Relaxed structures from a DFT study of the Al vacancy at the threading screw (c-type) dislocation in AlN (P63mc)

They can include metastable forms and reference structures, such as a clean host or a free molecule. Learned potentials proposed many of the starting structures, and made any amorphous part.

The defect in the dipole's cell (Al335N336, net moment 1 μB), relaxed in r2SCAN:
671
Lattice="17.0646 -18.8737 2.4891 20.2065 18.8737 -2.4891 0 0 9.9566" pbc="T T T"
N 26.64 11.674 -1.406
N 17.352 11.706 -1.333
N 15.791 14.402 -1.321
N 20.445 11.702 -1.201
N 23.546 11.691 -1.228
N 18.88 14.425 -1.094
Al 14.228 9.908 -1.036
N 21.991 14.407 -1.04
Al 26.669 9.87 -0.861
Al 15.801 7.234 -0.831
Al 17.341 9.907 -0.773
Al 15.77 12.593 -0.842
N 20.422 17.114 -0.779
Al 18.898 7.199 -0.652
Al 25.121 7.176 -0.739
Al 20.448 9.893 -0.653
Al 23.559 9.882 -0.685
Al 25.114 12.574 -0.666
Al 17.351 4.508 -0.563
Al 22.009 7.187 -0.621
Al 18.884 12.599 -0.623
Al 22 12.585 -0.568
Al 20.458 4.497 -0.472
Al 23.579 4.482 -0.523
Al 17.31 15.298 -0.505
Al 20.435 15.281 -0.38
Al 22.028 1.8 -0.236
N 34.334 1.781 -0.191
N 4.908 4.511 -0.102
Al 1.787 0.883 0.107
Al 4.889 0.885 0.099
N 7.977 4.622 0.095
Al 14.125 -0.925 0.198
Al 26.646 -0.944 0.204
Al 35.937 0.871 0.174
N 31.148 1.774 0.168
N 9.33 2.078 0.171
Al 7.935 0.933 0.253
N 32.806 4.476 0.263
Al 32.749 0.859 0.366
N 9.598 7.22 0.392
Al 15.772 -3.583 0.493
Al 25.097 -3.587 0.481
Al 29.683 -1.206 0.451
Al 6.451 3.602 0.483
N 11.159 9.913 0.526
N 11.065 -4.507 0.608
N 29.787 -4.495 0.647
N 11.158 4.512 0.583
Al 11.063 1.502 0.669
N 29.721 4.48 0.734
Al 12.668 -3.532 0.827
Al 7.98 6.359 0.801
N 12.71 7.217 0.75
Al 26.624 -6.299 0.856
Al 28.124 -3.673 0.878
Al 9.447 3.777 0.879
N 28.191 7.178 0.9
N 14.259 9.918 0.867
N 31.433 -1.767 0.995
N 12.873 1.965 1.037
Al 31.301 3.489 0.987
N 26.634 9.868 1.039
N 7.973 -4.492 1.067
N 26.631 4.476 1.14
N 14.283 4.561 1.091
N 15.817 7.222 1.07
N 17.357 9.917 1.128
N 15.799 12.637 1.056
Al 11.13 -6.292 1.19
N 9.553 -1.743 1.232
Al 11.119 6.315 1.158
N 18.902 7.19 1.25
N 25.089 7.178 1.159
N 20.449 9.899 1.248
N 23.543 9.891 1.217
N 25.089 12.591 1.237
Al 9.572 -9.002 1.337
Al 29.739 -6.271 1.251
N 28.196 1.747 1.251
N 17.35 4.478 1.338
Al 29.779 6.266 1.313
N 21.998 7.182 1.281
Al 12.674 9.013 1.304
N 18.901 12.617 1.277
N 21.995 12.603 1.332
N 4.892 -4.479 1.357
N 20.449 4.473 1.43
N 23.551 4.467 1.38
N 17.351 15.33 1.388
Al 9.562 -3.626 1.522
Al 31.281 -3.54 1.542
N 6.419 -1.777 1.537
Al 28.221 8.969 1.483
Al 14.221 11.71 1.457
N 20.444 15.309 1.519
Al 8.014 -6.308 1.563
N 15.775 1.751 1.574
N 25.102 1.759 1.565
Al 28.211 3.6 1.597
Al 12.706 3.687 1.553
Al 14.237 6.353 1.567
Al 15.784 9.019 1.613
N 3.334 -1.769 1.681
N 34.326 -1.716 1.662
N 18.89 1.768 1.662
N 22.003 1.765 1.667
Al 26.665 6.284 1.654
Al 25.105 8.973 1.727
Al 26.65 11.644 1.676
Al 17.328 11.707 1.742
Al 15.755 14.419 1.726
Al 17.335 6.302 1.807
Al 18.888 8.997 1.797
Al 21.999 8.986 1.837
Al 23.551 11.679 1.849
Al 6.462 -3.613 1.925
Al 15.776 3.61 1.909
Al 20.445 6.293 1.909
Al 23.556 6.285 1.862
Al 20.44 11.69 1.873
N 17.311 -0.931 1.985
N 20.44 -0.926 1.967
N 23.558 -0.935 1.989
N 1.784 0.926 2.008
N 4.892 0.931 2.005
Al 25.117 3.593 1.96
Al 18.879 14.389 1.984
Al 21.995 14.379 2.036
Al 3.347 -3.601 2.085
N 14.102 -0.976 2.118
N 26.644 -0.962 2.078
Al 29.488 0.827 2.11
N 7.939 0.943 2.119
N 35.931 0.937 2.067
Al 18.889 3.601 2.068
Al 22.003 3.595 2.082
Al 7.873 -0.885 2.231
N 29.611 -0.926 2.212
Al 10.665 -0.717 2.205
Al 14.142 0.947 2.182
Al 26.607 0.883 2.229
N 18.856 -14.38 2.349
N 18.877 -3.613 2.251
N 21.998 -3.612 2.256
Al 4.882 -0.911 2.346
Al 17.324 0.91 2.329
Al 23.555 0.905 2.338
N 32.739 0.962 2.287
Al 20.432 17.074 2.291
N 20.432 -6.294 2.43
N 15.755 -3.621 2.389
N 25.116 -3.619 2.384
Al 1.781 -0.908 2.39
Al 32.701 -0.93 2.361
Al 35.921 -0.904 2.391
Al 20.444 0.908 2.356
N 10.968 1 2.429
N 6.469 3.626 2.39
N 15.727 -14.39 2.46
N 17.305 -11.696 2.531
N 20.421 -11.678 2.49
N 18.87 -8.992 2.523
N 21.981 -8.973 2.546
N 17.317 -6.304 2.492
N 23.552 -6.294 2.515
N 23.522 -11.636 2.601
N 15.759 -9.012 2.644
N 14.185 -11.697 2.72
N 25.105 -8.976 2.719
N 14.207 -6.345 2.698
N 12.638 -3.685 2.733
N 28.209 -3.637 2.744
Al 15.749 -1.769 2.725
Al 18.882 -1.782 2.654
Al 22 -1.781 2.66
Al 3.343 1.783 2.687
N 9.552 3.703 2.739
N 8.025 6.335 2.702
N 26.663 -6.294 2.757
Al 25.109 -1.781 2.751
Al 6.428 1.789 2.78
Al 34.374 1.762 2.84
Al 17.307 -15.301 2.902
Al 20.415 -15.293 2.867
N 12.639 -9.002 2.904
Al 20.439 -4.475 2.9
N 31.274 3.617 2.902
Al 18.872 -12.598 3.046
N 11.076 -11.693 3.03
Al 17.333 -4.481 2.963
Al 23.548 -4.473 2.972
Al 28.233 -1.788 3.009
Al 9.49 1.856 3.047
Al 4.904 4.491 2.973
Al 14.194 -15.316 3.091
Al 21.97 -12.58 3.082
Al 20.428 -9.883 3.108
Al 18.884 -7.184 3.068
Al 21.983 -7.169 3.085
N 11.083 -6.309 3.091
N 29.787 -6.247 3.148
N 11.16 6.288 3.06
Al 15.765 -12.608 3.16
Al 17.33 -9.904 3.154
Al 23.521 -9.856 3.213
N 9.534 -9 3.236
Al 15.789 -7.212 3.199
Al 14.244 -4.542 3.179
Al 26.638 -4.48 3.233
Al 7.976 4.531 3.225
N 29.736 6.28 3.213
N 12.71 8.986 3.204
Al 14.224 -9.906 3.344
Al 25.087 -7.173 3.254
Al 12.727 -1.96 3.315
Al 32.875 4.499 3.318
Al 12.66 -12.613 3.418
N 9.422 -3.729 3.391
N 28.191 8.975 3.384
N 14.266 11.688 3.355
Al 26.638 -9.86 3.459
Al 12.678 -7.21 3.489
N 7.955 -6.336 3.464
N 31.319 -3.405 3.501
Al 31.345 1.899 3.529
N 12.674 3.533 3.452
N 28.109 3.661 3.484
N 14.251 6.283 3.462
Al 9.566 7.207 3.462
N 15.807 8.988 3.512
Al 11.121 -9.908 3.645
Al 28.193 -7.16 3.557
N 26.621 6.3 3.557
N 25.083 8.981 3.629
Al 11.125 9.907 3.603
N 17.363 11.688 3.642
N 26.633 11.662 3.578
N 15.841 14.378 3.621
Al 11.101 -4.518 3.674
Al 29.733 -4.444 3.698
Al 11.076 4.506 3.68
N 17.349 6.275 3.707
N 18.902 8.982 3.698
N 21.996 8.983 3.739
N 6.424 -3.579 3.835
N 10.962 -1.376 3.8
N 15.791 3.568 3.8
Al 29.753 4.495 3.802
N 20.446 6.275 3.81
N 23.538 6.272 3.765
Al 12.664 7.203 3.839
N 20.452 11.694 3.775
N 23.546 11.694 3.751
Al 9.566 -7.217 3.85
N 29.638 1.183 3.86
N 25.082 3.569 3.867
Al 14.225 9.898 3.945
N 18.909 14.4 3.885
N 22.004 14.404 3.939
N 3.334 -3.573 3.985
N 18.891 3.574 3.967
N 21.99 3.571 3.983
Al 28.219 7.187 3.974
N 7.898 -0.869 4.078
N 14.136 0.869 4.098
N 26.597 0.871 4.101
Al 14.203 4.497 4.145
Al 15.778 7.201 4.147
Al 26.662 9.867 4.121
Al 15.79 12.575 4.13
Al 7.964 -4.599 4.182
Al 9.284 -2.056 4.211
N 4.873 -0.877 4.245
N 17.319 0.877 4.222
N 23.54 0.875 4.237
Al 26.635 4.546 4.245
Al 25.1 7.197 4.242
Al 17.337 9.89 4.205
N 20.472 17.109 4.194
N 1.783 -0.877 4.289
N 32.754 -0.855 4.289
N 35.942 -0.864 4.282
N 20.439 0.88 4.255
Al 12.483 1.777 4.261
Al 28.049 1.977 4.303
Al 18.887 7.192 4.325
Al 20.445 9.888 4.325
Al 23.553 9.888 4.295
Al 25.114 12.577 4.313
Al 4.895 -4.506 4.434
Al 17.32 4.498 4.413
Al 21.998 7.19 4.359
Al 18.893 12.583 4.358
Al 22.002 12.584 4.411
Al 20.441 4.496 4.506
Al 23.551 4.493 4.457
Al 17.348 15.266 4.47
N 15.814 -1.826 4.621
N 18.906 -1.81 4.554
N 22.027 -1.807 4.561
N 3.369 1.81 4.588
Al 15.719 1.805 4.594
Al 20.453 15.276 4.596
Al 6.426 -1.81 4.673
N 25.179 -1.801 4.65
Al 31.188 -1.806 4.657
Al 34.369 -1.797 4.689
N 6.509 1.812 4.681
Al 18.875 1.806 4.73
Al 21.996 1.803 4.746
Al 25.098 1.8 4.672
N 34.419 1.824 4.738
N 17.303 -15.264 4.802
N 20.421 -15.26 4.768
N 20.454 -4.495 4.801
Al 3.337 -1.807 4.764
N 18.874 -12.579 4.946
N 17.338 -4.51 4.864
N 23.586 -4.489 4.875
N 28.422 -1.796 4.876
N 9.687 1.863 4.904
N 4.933 4.503 4.876
N 14.181 -15.267 4.985
N 21.987 -12.564 4.984
N 20.438 -9.88 5.009
N 18.888 -7.195 4.97
N 22.005 -7.178 4.987
Al 20.462 -0.885 5.043
N 15.754 -12.586 5.061
N 17.327 -9.902 5.055
N 23.55 -9.862 5.114
N 15.788 -7.237 5.1
N 14.269 -4.62 5.076
N 26.723 -4.482 5.127
N 12.917 -2.077 5.147
Al 17.359 -0.883 5.056
Al 23.589 -0.883 5.065
Al 26.793 -0.897 5.129
Al 1.811 0.886 5.085
Al 4.928 0.883 5.088
Al 35.982 0.884 5.141
N 8.053 4.523 5.116
Al 17.298 -17.094 5.206
N 14.204 -9.897 5.244
N 25.128 -7.179 5.153
Al 14.314 -0.931 5.224
Al 8.122 0.927 5.184
N 32.855 4.538 5.221
N 12.64 -12.576 5.315
Al 18.899 -3.579 5.329
Al 22.01 -3.574 5.333
Al 18.867 -14.396 5.426
N 26.672 -9.875 5.358
N 12.649 -7.216 5.392
Al 32.943 0.923 5.379
N 31.432 1.928 5.386
N 9.61 7.206 5.361
Al 15.759 -14.404 5.535
N 11.089 -9.903 5.546
N 28.241 -7.185 5.455
Al 20.442 -6.273 5.508
Al 15.798 -3.599 5.454
Al 25.128 -3.562 5.471
Al 6.475 3.585 5.477
N 11.155 9.898 5.503
Al 17.326 -11.702 5.608
Al 20.425 -11.684 5.567
Al 18.883 -8.986 5.599
Al 21.981 -8.967 5.626
Al 17.342 -6.29 5.566
Al 23.55 -6.265 5.595
N 11.089 -4.508 5.574
N 29.845 -4.489 5.592
Al 11.188 -1.498 5.649
N 11.179 4.509 5.574
Al 23.516 -11.658 5.688
Al 15.791 -9.013 5.724
N 29.732 4.499 5.698
N 12.706 7.204 5.736
Al 14.224 -11.696 5.794
Al 25.089 -8.965 5.797
N 9.537 -7.209 5.752
Al 14.268 -6.354 5.791
Al 26.655 -6.257 5.831
Al 28.251 -3.489 5.785
Al 9.578 3.536 5.8
Al 8.019 6.304 5.773
N 14.257 9.904 5.844
Al 12.802 -3.773 5.862
Al 29.805 1.011 5.873
N 28.19 7.192 5.875
Al 12.676 -9.006 5.982
N 9.375 -1.961 6.023
Al 31.372 3.659 6.018
N 14.272 4.495 6.028
N 15.811 7.202 6.043
N 26.644 9.891 6.021
N 15.814 12.603 6.032
Al 11.12 -11.695 6.113
N 7.963 -4.556 6.087
N 28.146 1.846 6.148
N 26.646 4.497 6.15
Al 11.115 6.295 6.149
N 25.093 7.188 6.143
N 17.359 9.902 6.106
Al 11.129 -6.308 6.156
Al 29.737 -6.267 6.22
N 12.69 1.747 6.195
N 18.904 7.188 6.228
N 20.452 9.897 6.227
N 23.547 9.897 6.196
N 25.1 12.603 6.213
Al 9.573 -9.003 6.313
N 4.896 -4.473 6.335
N 17.35 4.482 6.316
Al 29.777 6.285 6.285
N 22.001 7.183 6.261
Al 12.673 9.002 6.283
N 18.904 12.608 6.259
N 22 12.604 6.312
N 20.454 4.474 6.408
N 23.557 4.467 6.359
Al 14.221 11.697 6.426
N 17.342 15.307 6.371
Al 9.542 -3.681 6.544
N 31.444 -1.792 6.525
N 15.824 1.779 6.499
Al 12.684 3.628 6.485
Al 14.231 6.31 6.522
Al 28.226 8.982 6.463
N 20.448 15.305 6.496
Al 8.009 -6.347 6.565
Al 31.314 -3.682 6.582
N 34.509 -1.776 6.576
N 6.474 -1.748 6.57
N 25.135 1.748 6.572
N 18.907 1.772 6.633
N 22.016 1.766 6.649
Al 28.236 3.615 6.617
Al 26.67 6.3 6.646
Al 15.782 9.004 6.587
N 3.363 -1.766 6.666
Al 25.112 8.987 6.708
Al 17.333 11.691 6.722
Al 26.672 11.678 6.655
Al 15.764 14.37 6.735
Al 17.336 6.302 6.785
Al 23.561 6.286 6.842
Al 18.891 8.993 6.775
Al 22.003 8.988 6.816
Al 23.56 11.686 6.827
Al 6.471 -3.607 6.904
N 20.462 -0.925 6.946
Al 15.783 3.615 6.886
Al 25.128 3.591 6.941
Al 20.449 6.293 6.888
Al 20.445 11.689 6.853
N 26.754 -0.957 7.032
N 17.355 -0.93 6.963
N 23.585 -0.931 6.963
N 1.816 0.927 6.987
N 4.939 0.933 6.984
N 35.984 0.929 7.046
Al 18.895 3.603 7.043
Al 18.879 14.386 6.96
Al 22.002 14.381 7.014
N 17.315 -17.062 7.105
Al 3.358 -3.599 7.068
N 14.309 -0.94 7.088
N 8.147 0.978 7.106
Al 22.01 3.596 7.063
N 18.892 -3.613 7.231
N 22.01 -3.611 7.234
Al 8.108 -0.944 7.173
Al 33.049 -0.889 7.234
Al 11.579 0.727 7.175
Al 14.371 0.888 7.197
Al 26.738 0.922 7.195
N 32.95 0.933 7.239
N 18.872 -14.377 7.327
Al 4.926 -0.908 7.328
Al 17.363 0.912 7.303
Al 20.461 0.909 7.334
Al 23.58 0.907 7.319
Al 20.438 17.067 7.277
N 15.749 -14.376 7.437
N 20.44 -6.297 7.409
N 15.778 -3.624 7.361
N 25.132 -3.606 7.365
N 11.285 -0.989 7.403
Al 1.815 -0.908 7.372
Al 36.004 -0.912 7.386
N 6.491 3.622 7.374
N 17.315 -11.691 7.509
N 20.433 -11.681 7.469
N 18.877 -8.993 7.501
N 21.991 -8.98 7.526
N 17.326 -6.307 7.468
N 23.559 -6.291 7.494
N 23.547 -11.665 7.585
N 15.766 -9.005 7.625
Al 18.907 -1.782 7.636
Al 22.019 -1.78 7.636
N 14.201 -11.676 7.696
N 25.111 -8.979 7.696
N 14.223 -6.331 7.692
N 26.675 -6.287 7.724
N 12.695 -3.698 7.722
N 28.269 -3.579 7.675
Al 15.82 -1.786 7.745
Al 25.145 -1.762 7.699
Al 3.372 1.784 7.662
Al 6.501 1.772 7.715
N 9.608 3.687 7.706
N 8.038 6.345 7.665
Al 20.432 -15.293 7.844
Al 17.323 -15.295 7.88
N 12.643 -8.992 7.882
Al 17.346 -4.487 7.938
Al 20.449 -4.477 7.878
N 29.786 0.696 7.876
Al 34.453 1.778 7.866
N 31.294 3.573 7.887
Al 18.88 -12.597 8.024
N 11.085 -11.679 8.015
Al 18.89 -7.186 8.047
Al 23.56 -4.468 7.95
Al 12.756 -1.85 8.023
Al 4.916 4.484 7.954
Al 14.221 -15.29 8.064
Al 15.775 -12.597 8.137
Al 21.982 -12.588 8.063
Al 17.336 -9.9 8.134
Al 20.434 -9.886 8.087
Al 21.991 -7.173 8.063
N 11.088 -6.283 8.058
N 29.765 -6.281 8.122
Al 28.203 -1.752 8.066
N 11.164 6.31 8.05
Al 23.533 -9.872 8.19
N 9.538 -8.981 8.215
Al 15.799 -7.208 8.187
Al 25.095 -7.17 8.224
Al 14.272 -4.526 8.206
Al 26.671 -4.461 8.166
Al 31.349 1.722 8.235
Al 8.003 4.545 8.155
N 29.741 6.251 8.188
N 12.713 8.999 8.182
Al 14.23 -9.893 8.324
Al 9.519 1.964 8.294
Al 32.88 4.464 8.325
N 14.263 11.693 8.326
Al 12.684 -12.578 8.402
Al 26.636 -9.876 8.436
N 31.316 -3.675 8.447
N 9.571 -3.527 8.444
N 12.825 3.732 8.355
N 14.291 6.338 8.423
Al 9.568 7.211 8.446
N 28.195 8.965 8.363
Al 12.681 -7.199 8.462
Al 28.181 -7.18 8.538
N 7.994 -6.278 8.461
Al 31.268 -1.819 8.51
N 28.222 3.499 8.517
N 26.651 6.253 8.543
N 15.817 9.009 8.487
Al 11.123 -9.895 8.626
N 29.726 -0.664 8.563
Al 11.146 4.521 8.64
N 25.094 8.971 8.607
Al 11.124 9.905 8.583
Al 11.171 -4.5 8.671
Al 29.699 -4.504 8.705
N 17.362 6.286 8.688
N 23.551 6.264 8.742
N 18.904 8.99 8.677
N 21.999 8.982 8.717
Al 9.582 -7.197 8.841
N 6.452 -3.564 8.797
N 11.284 1.383 8.773
N 25.111 3.547 8.835
N 15.822 3.582 8.796
Al 29.803 4.463 8.798
N 20.455 6.276 8.788
Al 12.681 7.219 8.805
N 18.912 3.575 8.943
N 3.348 -3.572 8.967
N 14.346 0.873 9.044
N 22.009 3.569 8.962
Al 28.231 7.171 8.958
Al 8.041 -4.492 9.14
N 8.108 -0.866 9.09
N 32.831 -0.922 9.102
N 26.743 0.825 9.104
Al 14.283 4.602 9.143
N 4.922 -0.876 9.222
N 17.374 0.879 9.203
N 20.465 0.879 9.233
N 23.583 0.871 9.215
Al 12.962 2.061 9.18
Al 26.697 4.463 9.208
Al 9.761 -1.776 9.258
N 1.793 -0.882 9.271
N 35.936 -0.889 9.286
Al 28.413 1.709 9.252
Al 4.922 -4.494 9.41
N 18.879 -1.809 9.538
N 22.003 -1.809 9.536
Al 6.525 -1.803 9.589
N 15.737 -1.81 9.648
N 25.11 -1.824 9.6
N 3.339 1.81 9.562
N 6.431 1.827 9.612
Al 15.822 1.812 9.633
Al 25.182 1.78 9.619
N 20.434 -15.259 9.745
Al 3.366 -1.805 9.735
Al 34.339 -1.808 9.702
Al 18.912 1.808 9.716
N 17.317 -15.262 9.781
N 17.312 -4.502 9.842
N 20.438 -4.495 9.78
N 18.875 -12.576 9.925
N 18.877 -7.191 9.949
N 23.559 -4.5 9.851
N 28.108 -2.04 9.933
N 12.554 -1.86 9.882
N 14.204 -15.267 9.966
N 15.757 -12.58 10.038
N 21.99 -12.569 9.964
N 17.319 -9.892 10.035
N 20.434 -9.881 9.988
N 21.994 -7.182 9.964
Al 17.322 -0.881 10.046
Al 20.444 -0.885 10.023
Al 23.557 -0.888 10.042
N 23.545 -9.867 10.088
N 15.762 -7.208 10.085
N 25.108 -7.201 10.126
N 26.658 -4.561 10.07
N 14.19 -4.522 10.098
Al 17.329 -17.091 10.186
N 14.198 -9.898 10.225
N 12.643 -12.6 10.303
N 26.67 -9.875 10.338
Al 18.882 -3.578 10.307
Al 21.993 -3.576 10.312
Al 18.877 -14.394 10.404
N 12.634 -7.208 10.362
N 28.231 -7.19 10.441
Al 15.772 -14.395 10.515
Al 20.427 -11.685 10.545
N 11.088 -9.907 10.526
Al 17.33 -6.283 10.549
Al 20.433 -6.273 10.486
Al 17.326 -11.696 10.587
Al 18.879 -8.984 10.578
Al 21.977 -8.97 10.602
Al 23.538 -6.274 10.57
Al 23.52 -11.661 10.657
Al 15.779 -8.999 10.703
N 9.539 -7.204 10.739
Al 14.222 -11.7 10.777
Al 25.08 -8.977 10.774
Al 14.227 -6.301 10.763
Al 12.672 -8.998 10.96
Al 11.12 -11.704 11.089
N 17.28 -17.072 12.087
